Relaxed crystal structures

Ba4SnSb (I41/amd), relaxed in r2SCAN+rVV10:
{"group": "I4_1/amd", "origin": 2, "cell": {"a": 8.277, "c": 16.566}, "sites": [["Ba", "16f", 0.2481, 0, 1], ["Sn", "4a", 0, 0.75, 0.125], ["Sb", "4b", 0, 0.25, 0.375]]}

Ba4SnSb (I4mm), relaxed in r2SCAN+rVV10:
{"group": "I4mm", "cell": {"a": 5.254, "c": 18.937}, "sites": [["Ba", "4b", 0, 0.5, 0], ["Ba", "2a", 0, 0, 0.3156], ["Ba", "2a", 0, 0, 0.6818], ["Sn", "2a", 0, 0, 0.1302], ["Sb", "2a", 0, 0, 0.8667]]}

Ba2Sb (Fm-3m), relaxed in r2SCAN+rVV10:
{"group": "Fm-3m", "cell": {"a": 8.2}, "sites": [["Ba", "8c", 0.25, 0.25, 0.25], ["Sb", "4a", 0, 0, 0]]}

ScMg2Sn (P4/mmm), relaxed in r2SCAN+rVV10:
{"group": "P4/mmm", "cell": {"a": 4.345, "c": 4.552}, "sites": [["Sc", "1a", 0, 0, 0], ["Mg", "2e", 0, 0.5, 0.5], ["Sn", "1c", 0.5, 0.5, 0]]}

ScMg2Sn (I4/mmm), relaxed in r2SCAN+rVV10:
{"group": "I4/mmm", "cell": {"a": 4.265, "c": 9.912}, "sites": [["Sc", "2a", 0, 0, 0], ["Mg", "4d", 0, 0.5, 0.25], ["Sn", "2b", 0, 0, 0.5]]}

Ti2Ni2Sn (P42/mnm), relaxed in r2SCAN+rVV10:
{"group": "P4_2/mnm", "cell": {"a": 6.746, "c": 6.391}, "sites": [["Ti", "4f", 0.1454, 0.1454, 0], ["Ti", "4g", 0.3164, 0.6836, 0], ["Ni", "8j", 0.3721, 0.3721, 0.2057], ["Sn", "4d", 0, 0.5, 0.25]]}
